Relaxed point defects in Ga4SeS3 (R3m)

Each is one defect in a periodic cell, named by the atoms that it adds and removes. Nearby atoms may have rearranged, and its site needn't be the most stable one. Unless it was free, the lattice is the bulk crystal's, which may come from another functional.

One Ga vacancy (Ga31S24Se8, charge -1), relaxed in r2SCAN+rVV10:
63
Lattice="-7.2457 -4.1833 7.8497 0 8.3667 7.8497 -7.2457 4.1833 -7.8497" pbc="T T T"
Ga -7.244 4.162 -6.643
S -9.057 3.141 -5.539
S -5.436 3.138 -5.539
Se -3.607 2.07 -2.45
Se -7.244 8.368 -2.429
S -7.248 2.072 -2.306
S -9.048 5.234 -2.327
S -5.435 5.217 -2.274
Se -11.05 2.207 -1.99
Ga -5.453 3.124 -1.235
Ga -8.987 3.182 -1.211
Ga -7.26 6.24 -1.232
Ga -10.864 -0.074 1.203
Ga -7.246 0.002 1.223
Ga -3.609 -0.023 1.239
Ga -5.455 3.113 1.215
Ga -8.982 3.181 1.203
Ga -1.834 3.185 1.202
Ga -7.272 6.234 1.204
Ga -10.846 6.284 1.21
Ga -3.61 6.265 1.203
Ga -9.097 9.438 1.23
Ga -5.41 9.466 1.198
S -14.343 2.203 1.849
S -12.692 5.016 1.836
Se -11.048 2.204 1.976
S -5.44 5.214 2.235
S -3.619 8.375 2.229
S -9.042 -1.039 2.304
S -5.431 -1.046 2.28
S -7.243 2.072 2.306
S -9.053 5.234 2.316
S -1.832 5.24 2.316
S -10.873 8.364 2.308
Se -7.237 8.366 2.389
Se -3.619 2.079 2.461
Se -7.223 4.176 5.412
S -9.071 1.065 5.516
S -12.679 7.323 5.521
S -9.046 7.324 5.545
S -10.858 4.193 5.578
S -3.632 4.181 5.576
S -5.425 7.315 5.604
S -1.814 7.323 5.566
S -7.091 -1.979 5.996
S -5.439 0.83 6.014
Ga -9.073 -0.99 6.637
Ga -10.856 2.088 6.614
Ga -7.28 2.074 6.644
Ga -3.593 2.091 6.646
Ga -1.838 5.246 6.635
Ga -12.654 5.274 6.612
Ga -9.056 5.253 6.624
Ga -10.865 8.298 6.637
Ga -3.607 8.347 6.648
Ga -7.254 8.369 6.628
Ga -5.411 5.231 6.653
Ga -5.461 -1.04 7.847
Ga -7.287 2.081 9.06
Ga -5.407 5.235 9.09
Ga -9.051 5.26 9.068
Se -7.236 4.185 10.308
Ga -7.237 4.164 14.49

One Ga vacancy (Ga31S24Se8, charge -3), relaxed in r2SCAN+rVV10:
63
Lattice="-7.2457 -4.1833 7.8497 0 8.3667 7.8497 -7.2457 4.1833 -7.8497" pbc="T T T"
S -7.242 6.23 -5.67
S -9.071 3.154 -5.619
S -5.41 3.152 -5.611
Se -10.872 2.082 -2.405
Se -3.613 2.083 -2.407
Se -7.245 8.394 -2.414
S -7.244 2.094 -2.259
S -9.056 5.24 -2.271
S -5.43 5.239 -2.273
Ga -9.054 3.152 -1.23
Ga -5.432 3.152 -1.231
Ga -7.242 6.288 -1.235
Ga -7.241 12.507 0.012
Ga -10.894 -0.078 1.211
Ga -3.594 -0.077 1.211
Ga -7.242 -0.017 1.207
Ga -12.763 3.128 1.208
Ga -9.057 3.147 1.193
Ga -5.429 3.149 1.192
Ga -1.722 3.127 1.207
Ga -10.885 6.28 1.211
Ga -7.241 6.29 1.191
Ga -3.602 6.28 1.208
Ga -9.098 9.515 1.203
Ga -5.389 9.519 1.204
S -7.243 2.099 2.232
S -9.047 5.235 2.241
S -5.437 5.235 2.243
S -9.027 -1.043 2.284
S -5.457 -1.046 2.285
S -12.669 5.228 2.277
S -1.818 5.228 2.275
S -10.867 8.353 2.26
S -3.622 8.352 2.258
Se -10.868 2.084 2.389
Se -3.619 2.085 2.389
Se -7.243 8.395 2.378
Se -7.245 4.175 5.46
S -9.056 1.054 5.575
S -5.433 1.054 5.577
S -10.847 4.175 5.589
S -3.639 4.172 5.59
S -12.638 7.322 5.583
S -9.03 7.305 5.568
S -5.459 7.307 5.57
S -1.842 7.327 5.595
S -7.243 -2.133 5.655
Ga -8.967 -1.059 6.629
Ga -5.519 -1.059 6.629
Ga -7.245 2.044 6.646
Ga -10.852 2.097 6.628
Ga -3.635 2.095 6.629
Ga -12.64 5.329 6.621
Ga -1.849 5.328 6.622
Ga -10.899 8.29 6.626
Ga -3.59 8.293 6.627
Ga -7.246 8.355 6.626
Ga -9.083 5.25 6.654
Ga -5.404 5.25 6.65
Ga -7.243 2.048 9.084
Ga -9.08 5.249 9.09
Ga -5.406 5.248 9.087
Se -7.243 4.173 10.276

One Ga vacancy (Ga31S24Se8, charge -2, atomic moments summing to 0.7 μB), relaxed in r2SCAN+rVV10:
63
Lattice="-7.2457 -4.1833 7.8497 0 8.3667 7.8497 -7.2457 4.1833 -7.8497" pbc="T T T"
Ga -7.265 4.188 -6.64
S -5.431 3.147 -5.574
S -9.072 3.13 -5.543
Se -3.628 2.074 -2.443
Se -7.245 8.373 -2.428
S -7.241 2.08 -2.292
S -9.045 5.234 -2.3
S -5.431 5.219 -2.279
Se -10.985 2.175 -2.145
Ga -5.456 3.132 -1.227
Ga -9.024 3.158 -1.209
Ga -7.255 6.244 -1.235
Ga -10.849 -0.011 1.213
Ga -7.247 0.004 1.225
Ga -3.616 -0.022 1.241
Ga -5.459 3.111 1.219
Ga -1.804 3.14 1.214
Ga -9.014 3.151 1.216
Ga -7.266 6.236 1.199
Ga -10.872 6.278 1.212
Ga -3.602 6.263 1.196
Ga -9.106 9.438 1.231
Ga -5.407 9.469 1.194
S -14.411 2.143 2.008
S -12.667 5.1 2.006
Se -10.985 2.181 2.144
S -5.434 5.216 2.234
S -3.617 8.373 2.225
S -5.436 -1.052 2.273
S -9.039 -1.042 2.298
S -7.238 2.073 2.305
S -9.046 5.234 2.289
S -1.819 5.232 2.28
S -10.872 8.368 2.305
Se -7.238 8.369 2.386
Se -3.635 2.081 2.461
Se -7.237 4.185 5.413
S -9.063 1.048 5.55
S -12.676 7.327 5.544
S -10.858 4.192 5.575
S -3.625 4.193 5.573
S -9.047 7.318 5.555
S -5.432 7.313 5.608
S -1.828 7.31 5.567
S -7.165 -2.039 5.835
S -5.431 0.918 5.846
Ga -9.043 -1.034 6.638
Ga -10.853 2.087 6.608
Ga -7.24 2.063 6.64
Ga -3.627 2.088 6.632
Ga -5.412 5.224 6.646
Ga -1.842 5.247 6.638
Ga -12.652 5.277 6.61
Ga -9.06 5.253 6.627
Ga -10.862 8.349 6.636
Ga -3.611 8.347 6.646
Ga -7.259 8.372 6.628
Ga -5.451 -1.029 7.845
Ga -7.228 2.065 9.067
Ga -5.409 5.227 9.089
Ga -9.048 5.264 9.068
Se -7.243 4.186 10.302
Ga -7.252 4.188 14.48

One Se vacancy (Ga32S24Se7, charge +2), relaxed in r2SCAN+rVV10:
63
Lattice="-7.2457 -4.1833 7.8497 0 8.3667 7.8497 -7.2457 4.1833 -7.8497" pbc="T T T"
Ga -7.249 4.172 -6.648
S -9.059 3.135 -5.586
S -5.438 3.137 -5.588
S -7.247 6.26 -5.598
Se -10.862 2.097 -2.464
Se -3.634 2.098 -2.463
Se -7.249 8.353 -2.452
S -7.249 2.079 -2.298
S -9.075 5.239 -2.302
S -5.419 5.237 -2.305
Ga -9.028 3.162 -1.238
Ga -5.47 3.162 -1.239
Ga -7.246 6.231 -1.237
Ga -10.892 -0.019 1.199
Ga -7.246 0.016 1.226
Ga -3.604 -0.02 1.2
Ga -12.708 3.128 1.2
Ga -1.785 3.129 1.199
Ga -9.033 3.158 1.19
Ga -5.463 3.16 1.189
Ga -7.248 6.238 1.191
Ga -10.855 6.267 1.226
Ga -3.638 6.266 1.225
Ga -9.073 9.441 1.197
Ga -5.422 9.442 1.197
S -9.07 -1.008 2.293
S -5.425 -1.009 2.295
S -7.248 2.105 2.26
S -12.654 5.198 2.292
S -9.05 5.222 2.271
S -5.445 5.224 2.269
S -1.839 5.198 2.292
S -10.838 8.354 2.292
S -3.657 8.354 2.29
Se -10.866 2.093 2.397
Se -3.63 2.093 2.394
Se -7.247 8.361 2.384
S -7.248 -2.099 5.537
S -9.037 1.076 5.545
S -5.46 1.076 5.546
S -10.83 4.186 5.548
S -3.667 4.186 5.55
S -12.689 7.323 5.531
S -9.042 7.29 5.546
S -5.454 7.291 5.546
S -1.807 7.324 5.532
Ga -9.039 -1.068 6.606
Ga -5.456 -1.069 6.607
Ga -10.875 2.089 6.638
Ga -3.621 2.088 6.638
Ga -12.686 5.261 6.605
Ga -1.81 5.262 6.605
Ga -10.903 8.361 6.605
Ga -7.247 8.38 6.638
Ga -3.593 8.362 6.606
Ga -7.248 1.69 6.802
Ga -9.4 5.433 6.799
Ga -5.096 5.434 6.8
Ga -7.246 2.035 9.215
Ga -9.104 5.259 9.213
Ga -5.39 5.259 9.215
Se -7.247 4.18 10.304
Ga -7.247 4.182 14.466

One Se vacancy (Ga32S24Se7, charge -2), loosely relaxed in r2SCAN+rVV10:
63
Lattice="-7.2457 -4.1833 7.8497 0 8.3667 7.8497 -7.2457 4.1833 -7.8497" pbc="T T T"
Ga -7.232 4.174 -6.645
S -9.046 3.129 -5.59
S -5.406 3.119 -5.626
S -7.243 6.253 -5.57
Se -10.906 2.131 -2.393
Se -3.628 2.108 -2.383
Se -7.272 8.387 -2.4
S -7.281 2.157 -2.265
S -5.484 5.242 -2.264
S -9.148 5.294 -2.241
Ga -9.077 3.2 -1.214
Ga -5.474 3.168 -1.204
Ga -7.292 6.27 -1.218
Ga -5.346 9.41 1.146
Ga -10.822 -0.062 1.15
Ga -7.229 -0.014 1.183
Ga -3.643 -0.038 1.237
Ga -12.699 3.173 1.237
Ga -9.044 3.16 1.218
Ga -5.474 3.151 1.233
Ga -7.264 6.243 1.212
Ga -3.618 6.253 1.204
Ga -9.104 9.412 1.196
Ga -1.798 3.169 1.266
Ga -10.894 6.271 1.263
S -9.027 -1.122 2.187
S -3.557 8.366 2.193
S -5.444 -1.041 2.302
S -7.265 2.088 2.275
S -9.054 5.224 2.296
S -5.46 5.231 2.281
S -10.842 8.363 2.306
Se -10.86 2.042 2.393
Se -3.643 2.079 2.444
S -12.637 5.184 2.383
S -1.87 5.206 2.364
Se -7.213 8.388 2.36
S -7.263 -2.072 5.63
S -9.118 0.983 5.574
S -5.583 1.172 5.649
S -10.677 4.169 5.597
S -3.838 4.245 5.632
S -8.991 7.233 5.603
S -12.655 7.316 5.565
S -1.826 7.341 5.593
S -5.415 7.429 5.556
Ga -10.869 2.102 6.605
Ga -7.498 2.339 6.643
Ga -8.29 4.804 6.562
Ga -12.522 5.213 6.564
Ga -1.952 5.252 6.613
Ga -5.827 5.357 6.583
Ga -10.78 8.298 6.57
Ga -7.274 8.389 6.587
Ga -9.049 -1.001 6.689
Ga -5.508 -0.919 6.655
Ga -3.75 2.162 6.667
Ga -3.641 8.361 6.659
Ga -8.913 5.129 8.93
Ga -5.419 5.22 9.036
Ga -7.241 1.971 9.081
Se -7.186 4.112 10.356
Ga -7.223 4.175 14.473

One Se vacancy (Ga32S24Se7, charge -4), loosely relaxed in r2SCAN+rVV10:
63
Lattice="-7.2457 -4.1833 7.8497 0 8.3667 7.8497 -7.2457 4.1833 -7.8497" pbc="T T T"
Ga -7.246 4.211 -6.673
S -9.06 3.143 -5.649
S -5.435 3.144 -5.645
S -7.246 6.307 -5.646
Se -10.873 2.086 -2.397
Se -3.618 2.089 -2.399
Se -7.243 8.367 -2.417
S -7.248 2.085 -2.251
S -9.049 5.223 -2.255
S -5.443 5.224 -2.258
Ga -9.035 3.147 -1.203
Ga -5.458 3.147 -1.206
Ga -7.245 6.255 -1.204
Ga -10.783 -0.08 1.196
Ga -7.244 -0.092 1.231
Ga -3.712 -0.086 1.191
Ga -9.032 3.131 1.222
Ga -5.459 3.131 1.219
Ga -12.717 3.276 1.185
Ga -1.773 3.276 1.183
Ga -7.245 6.249 1.227
Ga -10.915 6.312 1.229
Ga -3.577 6.308 1.23
Ga -9.161 9.395 1.191
Ga -5.338 9.396 1.194
S -7.245 2.061 2.243
S -9.058 5.216 2.24
S -5.435 5.213 2.24
S -9.053 -1.07 2.275
S -5.439 -1.074 2.278
Se -10.9 2.08 2.342
Se -3.592 2.076 2.334
S -12.679 5.26 2.271
S -1.814 5.256 2.274
S -3.648 8.348 2.295
S -10.851 8.351 2.297
Se -7.249 8.386 2.371
S -9.094 1.076 5.496
S -5.399 1.075 5.5
S -10.876 4.167 5.521
Se -7.238 4.185 5.46
S -3.604 4.159 5.504
S -9.033 7.325 5.513
S -5.459 7.339 5.489
S -7.245 -2.073 5.552
S -12.68 7.322 5.559
S -1.813 7.322 5.559
Ga -9.024 -0.94 6.605
Ga -5.466 -0.941 6.607
Ga -10.84 2.12 6.625
Ga -3.652 2.122 6.624
Ga -12.605 5.221 6.612
Ga -1.888 5.219 6.608
Ga -10.809 8.293 6.617
Ga -7.242 8.311 6.626
Ga -3.687 8.293 6.61
Ga -7.246 2.056 6.792
Ga -9.074 5.237 6.8
Ga -5.389 5.254 6.78
Ga -7.245 2.67 9.249
Ga -5.89 4.961 9.247
Ga -8.595 4.954 9.275
Ga -7.246 4.201 14.45

One Se vacancy (Ga32S24Se7, charge -1, atomic moments summing to 0.6 μB), relaxed in r2SCAN+rVV10:
63
Lattice="-7.2457 -4.1833 7.8497 0 8.3667 7.8497 -7.2457 4.1833 -7.8497" pbc="T T T"
Ga -7.234 4.167 -6.649
S -9.053 3.13 -5.594
S -5.414 3.118 -5.614
S -7.241 6.256 -5.591
Se -10.889 2.102 -2.417
Se -3.634 2.099 -2.418
Se -7.257 8.381 -2.408
S -7.264 2.124 -2.279
S -5.456 5.24 -2.284
S -9.119 5.269 -2.269
Ga -9.062 3.178 -1.232
Ga -5.468 3.165 -1.22
Ga -7.273 6.257 -1.231
Ga -10.835 -0.054 1.177
Ga -7.241 0.009 1.209
Ga -3.638 -0.032 1.223
Ga -12.701 3.164 1.213
Ga -9.043 3.167 1.203
Ga -5.474 3.161 1.217
Ga -1.793 3.157 1.232
Ga -7.259 6.241 1.202
Ga -10.873 6.272 1.235
Ga -3.63 6.261 1.211
Ga -9.108 9.419 1.191
Ga -5.362 9.411 1.162
S -9.037 -1.087 2.237
S -3.589 8.36 2.237
S -5.443 -1.038 2.293
S -7.264 2.109 2.277
S -12.663 5.211 2.312
S -9.053 5.227 2.291
S -5.458 5.232 2.283
S -1.838 5.216 2.309
S -10.869 8.365 2.28
Se -10.865 2.064 2.393
Se -3.639 2.09 2.424
Se -7.231 8.382 2.364
S -7.254 -2.088 5.592
S -9.065 1.033 5.597
S -5.551 1.148 5.637
S -10.654 4.173 5.615
S -3.838 4.224 5.635
S -8.977 7.213 5.622
S -12.647 7.312 5.564
S -5.442 7.339 5.589
S -1.829 7.327 5.575
Ga -5.494 -0.966 6.632
Ga -10.865 2.09 6.617
Ga -3.705 2.13 6.648
Ga -8.484 4.959 6.606
Ga -12.533 5.22 6.58
Ga -1.936 5.246 6.61
Ga -5.802 5.251 6.638
Ga -10.793 8.292 6.596
Ga -3.642 8.346 6.641
Ga -7.25 8.385 6.615
Ga -9.04 -1.022 6.651
Ga -7.393 2.348 6.652
Ga -8.971 5.169 9.025
Ga -7.248 2.076 9.113
Ga -5.463 5.223 9.091
Se -7.222 4.153 10.417
Ga -7.231 4.169 14.466

One Se vacancy (Ga32S24Se7, charge -3, atomic moments summing to 0.6 μB), loosely relaxed in r2SCAN+rVV10:
63
Lattice="-7.2457 -4.1833 7.8497 0 8.3667 7.8497 -7.2457 4.1833 -7.8497" pbc="T T T"
Ga -7.235 4.182 -6.632
S -9.049 3.134 -5.571
S -5.415 3.118 -5.61
S -7.244 6.271 -5.569
Se -10.911 2.123 -2.375
Se -3.621 2.104 -2.356
Se -7.342 8.383 -2.403
S -7.268 2.124 -2.254
S -5.503 5.224 -2.26
S -9.138 5.264 -2.221
Ga -9.066 3.165 -1.207
Ga -5.477 3.161 -1.198
Ga -7.296 6.27 -1.212
Ga -5.358 9.413 1.144
Ga -10.824 -0.076 1.154
Ga -7.235 -0.026 1.195
Ga -9.034 3.136 1.224
Ga -12.701 3.194 1.24
Ga -5.471 3.156 1.239
Ga -7.261 6.243 1.223
Ga -3.613 6.264 1.186
Ga -9.099 9.401 1.238
Ga -3.667 -0.042 1.271
Ga -1.792 3.216 1.269
Ga -10.89 6.282 1.281
S -3.536 8.387 2.141
S -9.031 -1.152 2.161
S -7.255 2.081 2.287
S -9.049 5.205 2.292
S -5.452 5.237 2.284
S -5.46 -1.011 2.366
Se -10.864 2.036 2.391
Se -3.634 2.1 2.445
S -12.634 5.198 2.386
S -1.879 5.24 2.375
S -10.802 8.336 2.383
Se -7.197 8.376 2.393
S -7.265 -2.06 5.642
S -9.11 1.02 5.57
S -5.537 1.149 5.633
S -10.866 4.157 5.554
S -3.79 4.222 5.627
S -12.681 7.328 5.572
S -9.008 7.258 5.589
S -1.841 7.338 5.633
S -5.407 7.387 5.58
Ga -8.277 4.838 6.346
Ga -10.886 2.121 6.583
Ga -7.41 2.436 6.575
Ga -12.612 5.211 6.565
Ga -5.794 5.258 6.62
Ga -10.785 8.293 6.579
Ga -7.265 8.346 6.598
Ga -9.041 -0.956 6.692
Ga -5.503 -0.907 6.661
Ga -3.734 2.153 6.678
Ga -1.975 5.242 6.655
Ga -3.668 8.347 6.691
Ga -8.867 5.116 8.787
Ga -7.234 1.968 9.019
Ga -5.334 5.251 9.057
Se -7.172 4.124 10.298
Ga -7.234 4.187 14.484

One S vacancy (Ga32S23Se8, charge +2), relaxed in r2SCAN+rVV10:
63
Lattice="-7.2457 -4.1833 7.8497 0 8.3667 7.8497 -7.2457 4.1833 -7.8497" pbc="T T T"
Ga -7.242 4.159 -6.645
S -9.055 3.134 -5.591
S -5.425 3.148 -5.584
S -7.221 6.245 -5.56
Se -10.879 2.101 -2.45
Se -3.602 2.142 -2.458
Se -7.261 8.375 -2.457
S -7.224 2.102 -2.296
S -9.057 5.222 -2.314
S -5.439 5.237 -2.306
Ga -9.031 3.142 -1.242
Ga -5.46 3.157 -1.204
Ga -7.293 6.272 -1.235
Ga -10.863 -0.022 1.188
Ga -7.24 0.001 1.183
Ga -3.613 -0.04 1.195
Ga -12.686 3.145 1.241
Ga -9.031 3.148 1.188
Ga -5.467 3.151 1.228
Ga -10.854 6.284 1.208
Ga -7.27 6.265 1.209
Ga -9.083 9.428 1.197
Ga -5.439 9.447 1.208
Ga -3.638 6.286 1.335
Ga -1.78 3.126 1.35
S -5.431 -1.043 2.244
S -9.051 -1.027 2.261
S -7.252 2.082 2.253
S -12.648 5.219 2.303
S -9.061 5.22 2.259
S -5.458 5.231 2.284
S -1.811 5.228 2.284
S -10.867 8.366 2.255
S -3.634 8.393 2.272
Se -10.846 2.081 2.419
Se -3.643 2.067 2.435
Se -7.254 8.372 2.414
Se -7.277 4.144 5.394
S -3.624 4.182 5.538
S -12.671 7.326 5.531
S -9.054 7.302 5.545
S -5.433 7.323 5.528
S -1.811 7.32 5.531
S -7.243 -2.085 5.563
S -5.446 1.036 5.558
S -10.878 4.185 5.552
Ga -3.583 2.104 6.609
Ga -1.845 5.25 6.613
Ga -12.702 5.279 6.615
Ga -9.084 5.253 6.643
Ga -5.386 5.262 6.604
Ga -10.855 8.348 6.605
Ga -3.621 8.314 6.601
Ga -7.249 8.371 6.6
Ga -5.44 -1.041 6.657
Ga -9.026 -1.416 6.789
Ga -11.228 2.298 6.77
Ga -6.905 2.257 6.793
Ga -5.392 5.25 9.047
Ga -9.077 5.265 9.074
Ga -7.218 2.077 9.206
Se -7.236 4.221 10.288
Ga -7.235 4.134 14.457

One S vacancy (Ga32S23Se8, charge -2), loosely relaxed in r2SCAN+rVV10:
63
Lattice="-7.2457 -4.1833 7.8497 0 8.3667 7.8497 -7.2457 4.1833 -7.8497" pbc="T T T"
Ga -7.213 4.18 -6.698
S -5.413 3.143 -5.629
S -9.035 3.151 -5.617
S -7.153 6.165 -5.579
Se -3.646 2.065 -2.497
Se -10.859 2.104 -2.406
Se -7.276 8.365 -2.441
S -7.241 2.093 -2.269
S -5.48 5.223 -2.346
S -9.095 5.238 -2.233
Ga -5.424 3.172 -1.252
Ga -9.024 3.153 -1.199
Ga -7.237 6.238 -1.226
Ga -10.829 -0.01 1.21
Ga -7.204 0.037 1.219
Ga -3.577 0.066 1.206
Ga -8.976 3.171 1.229
Ga -5.338 3.229 1.184
Ga -7.15 6.252 1.212
Ga -3.272 6.4 1.229
Ga -9.109 9.424 1.217
Ga -5.398 9.454 1.151
Ga -12.681 3.167 1.258
Ga -1.505 3.382 1.258
Ga -10.955 6.234 1.286
S -7.147 2.143 2.24
S -5.268 5.298 2.215
S -9.011 -1.007 2.27
S -5.4 -1.012 2.256
S -12.798 5.221 2.265
S -9.01 5.245 2.266
S -10.873 8.356 2.293
S -3.662 8.476 2.259
Se -10.805 2.1 2.418
Se -3.479 2.211 2.364
Se -7.231 8.39 2.377
S -7.223 -2.089 5.526
S -9.129 0.991 5.506
Se -7.27 4.105 5.521
S -10.851 4.214 5.517
S -12.666 7.326 5.548
S -3.652 4.168 5.628
S -9.046 7.323 5.58
S -5.447 7.278 5.604
S -1.83 7.306 5.556
S -5.502 1.048 5.661
Ga -10.902 2.095 6.633
Ga -12.638 5.234 6.572
Ga -1.852 5.243 6.641
Ga -10.86 8.345 6.628
Ga -7.241 8.37 6.634
Ga -3.637 8.364 6.617
Ga -9.057 -1.083 6.664
Ga -5.477 -1.044 6.67
Ga -3.679 2.073 6.694
Ga -9.094 5.238 6.662
Ga -5.455 5.212 6.701
Ga -7.411 1.96 6.794
Ga -5.469 5.201 9.134
Ga -9.054 5.253 9.101
Ga -8.031 1.63 9.162
Se -7.298 4.064 10.231
Ga -7.246 4.205 14.42

One S vacancy (Ga32S23Se8, charge -4), loosely relaxed in r2SCAN+rVV10:
63
Lattice="-7.2457 -4.1833 7.8497 0 8.3667 7.8497 -7.2457 4.1833 -7.8497" pbc="T T T"
Ga -7.236 4.285 -6.664
S -5.446 3.118 -5.653
S -9.044 3.168 -5.637
S -7.238 6.272 -5.584
Se -3.639 2.123 -2.481
Se -10.876 2.09 -2.402
Se -7.245 8.371 -2.447
S -7.245 2.088 -2.255
S -9.067 5.219 -2.282
S -5.469 5.201 -2.35
Ga -7.214 6.222 -1.255
Ga -9.036 3.151 -1.212
Ga -5.42 3.18 -1.218
Ga -10.859 -0.057 1.211
Ga -7.239 -0.027 1.204
Ga -3.606 0.074 1.19
Ga -12.752 3.198 1.246
Ga -9.028 3.151 1.216
Ga -5.404 3.183 1.232
Ga -10.914 6.241 1.188
Ga -7.189 6.214 1.18
Ga -5.319 9.385 1.186
Ga -9.076 9.461 1.174
Ga -3.187 5.998 1.386
Ga -1.794 3.735 1.455
S -9.046 -1.08 2.237
S -5.411 -1.053 2.2
S -7.241 2.069 2.223
S -9.047 5.236 2.229
S -10.858 8.37 2.193
S -12.619 5.233 2.302
S -5.474 5.22 2.287
S -3.618 8.336 2.251
Se -7.24 8.371 2.338
Se -10.86 2.068 2.38
Se -3.625 2.089 2.429
Se -7.261 4.169 5.376
S -7.229 -2.054 5.541
S -5.435 1.038 5.535
S -10.844 4.214 5.499
S -1.816 7.341 5.545
S -9.064 1.043 5.605
S -3.62 4.185 5.568
S -12.683 7.323 5.59
S -9.052 7.309 5.581
S -5.425 7.314 5.593
Ga -3.669 2.065 6.605
Ga -12.599 5.21 6.606
Ga -9.072 5.191 6.629
Ga -5.465 5.2 6.613
Ga -1.83 5.267 6.601
Ga -10.863 8.333 6.635
Ga -7.243 8.359 6.625
Ga -3.614 8.424 6.609
Ga -5.494 -0.991 6.651
Ga -9.055 -1.022 6.834
Ga -10.889 2.098 6.765
Ga -7.268 2.06 6.827
Ga -5.476 5.205 9.041
Ga -9.063 5.148 9.078
Ga -7.711 1.781 9.316
Se -7.215 4.167 10.275
Ga -7.254 4.264 14.453

One S vacancy (Ga32S23Se8, charge -1, atomic moments summing to 0.6 μB), relaxed in r2SCAN+rVV10:
63
Lattice="-7.2457 -4.1833 7.8497 0 8.3667 7.8497 -7.2457 4.1833 -7.8497" pbc="T T T"
Ga -7.232 4.185 -6.65
S -9.042 3.141 -5.576
S -5.42 3.141 -5.591
S -7.207 6.24 -5.6
Se -10.856 2.093 -2.423
Se -3.624 2.073 -2.445
Se -7.271 8.368 -2.428
S -7.243 2.096 -2.265
S -5.454 5.231 -2.298
S -9.076 5.237 -2.238
Ga -9.031 3.151 -1.201
Ga -5.438 3.161 -1.23
Ga -7.24 6.251 -1.207
Ga -10.843 -0.017 1.226
Ga -7.218 0.022 1.224
Ga -3.583 0.031 1.233
Ga -12.686 3.162 1.233
Ga -8.989 3.161 1.228
Ga -5.378 3.198 1.2
Ga -1.594 3.409 1.211
Ga -7.18 6.258 1.228
Ga -3.322 6.308 1.195
Ga -9.096 9.42 1.236
Ga -5.409 9.44 1.19
Ga -10.96 6.254 1.252
S -12.825 5.226 2.244
S -5.276 5.282 2.216
S -3.639 8.401 2.242
S -9.025 -1.027 2.28
S -5.419 -1.041 2.267
S -7.172 2.123 2.263
S -9.045 5.241 2.261
S -10.884 8.352 2.292
Se -10.832 2.106 2.418
Se -3.496 2.209 2.365
Se -7.234 8.378 2.42
S -9.087 1.024 5.445
Se -7.257 4.148 5.471
S -7.224 -2.101 5.56
S -5.473 1.044 5.611
S -10.865 4.213 5.555
S -3.639 4.175 5.614
S -12.671 7.329 5.568
S -9.051 7.326 5.579
S -5.437 7.295 5.609
S -1.824 7.304 5.579
Ga -9.029 -1.009 6.608
Ga -5.451 -1.038 6.65
Ga -10.844 2.087 6.584
Ga -12.66 5.247 6.611
Ga -10.86 8.348 6.641
Ga -3.626 8.348 6.646
Ga -7.244 8.372 6.638
Ga -7.348 2.002 6.697
Ga -3.665 2.079 6.667
Ga -9.081 5.249 6.653
Ga -5.439 5.219 6.68
Ga -1.847 5.238 6.657
Ga -7.826 1.72 9.106
Ga -5.468 5.184 9.112
Ga -9.069 5.252 9.088
Se -7.319 4.037 10.227
Ga -7.247 4.186 14.465

One S vacancy (Ga32S23Se8, charge -3, atomic moments summing to 0.6 μB), loosely relaxed in r2SCAN+rVV10:
63
Lattice="-7.2457 -4.1833 7.8497 0 8.3667 7.8497 -7.2457 4.1833 -7.8497" pbc="T T T"
Ga -7.231 4.241 -6.708
S -5.428 3.149 -5.671
S -9.035 3.17 -5.638
S -7.184 6.22 -5.586
Se -3.661 2.069 -2.515
Se -7.269 8.37 -2.456
Se -10.866 2.109 -2.409
S -5.508 5.194 -2.397
S -7.25 2.084 -2.257
S -9.102 5.228 -2.258
Ga -5.425 3.173 -1.256
Ga -7.233 6.226 -1.26
Ga -9.032 3.155 -1.201
Ga -5.371 9.44 1.133
Ga -10.824 -0.019 1.2
Ga -7.203 0.01 1.221
Ga -3.587 0.082 1.192
Ga -8.977 3.172 1.226
Ga -5.352 3.212 1.185
Ga -7.135 6.238 1.175
Ga -3.303 6.279 1.215
Ga -9.097 9.446 1.193
Ga -12.685 3.202 1.274
Ga -1.618 3.467 1.294
Ga -10.887 6.236 1.28
S -7.161 2.121 2.23
S -5.32 5.271 2.232
S -3.661 8.427 2.233
S -9.017 -1.036 2.254
S -5.385 -1.007 2.252
S -12.639 5.226 2.307
S -8.957 5.242 2.265
S -10.846 8.373 2.274
Se -7.225 8.385 2.339
Se -10.801 2.085 2.402
Se -3.526 2.174 2.384
S -7.199 -2.072 5.507
S -9.14 0.991 5.543
Se -7.261 4.083 5.546
S -10.842 4.231 5.484
S -12.661 7.337 5.546
S -1.821 7.32 5.544
S -3.645 4.171 5.608
S -9.038 7.314 5.574
S -5.446 7.279 5.603
S -5.518 1.071 5.709
Ga -10.954 2.101 6.626
Ga -12.623 5.232 6.558
Ga -1.85 5.252 6.62
Ga -10.851 8.347 6.619
Ga -7.24 8.358 6.64
Ga -3.626 8.38 6.606
Ga -9.058 -1.1 6.694
Ga -5.478 -1.029 6.687
Ga -3.668 2.08 6.696
Ga -9.088 5.224 6.66
Ga -5.447 5.209 6.703
Ga -7.46 1.95 6.921
Ga -9.045 5.205 9.098
Ga -5.468 5.216 9.133
Ga -8.058 1.657 9.361
Se -7.261 4.085 10.245
Ga -7.242 4.237 14.413
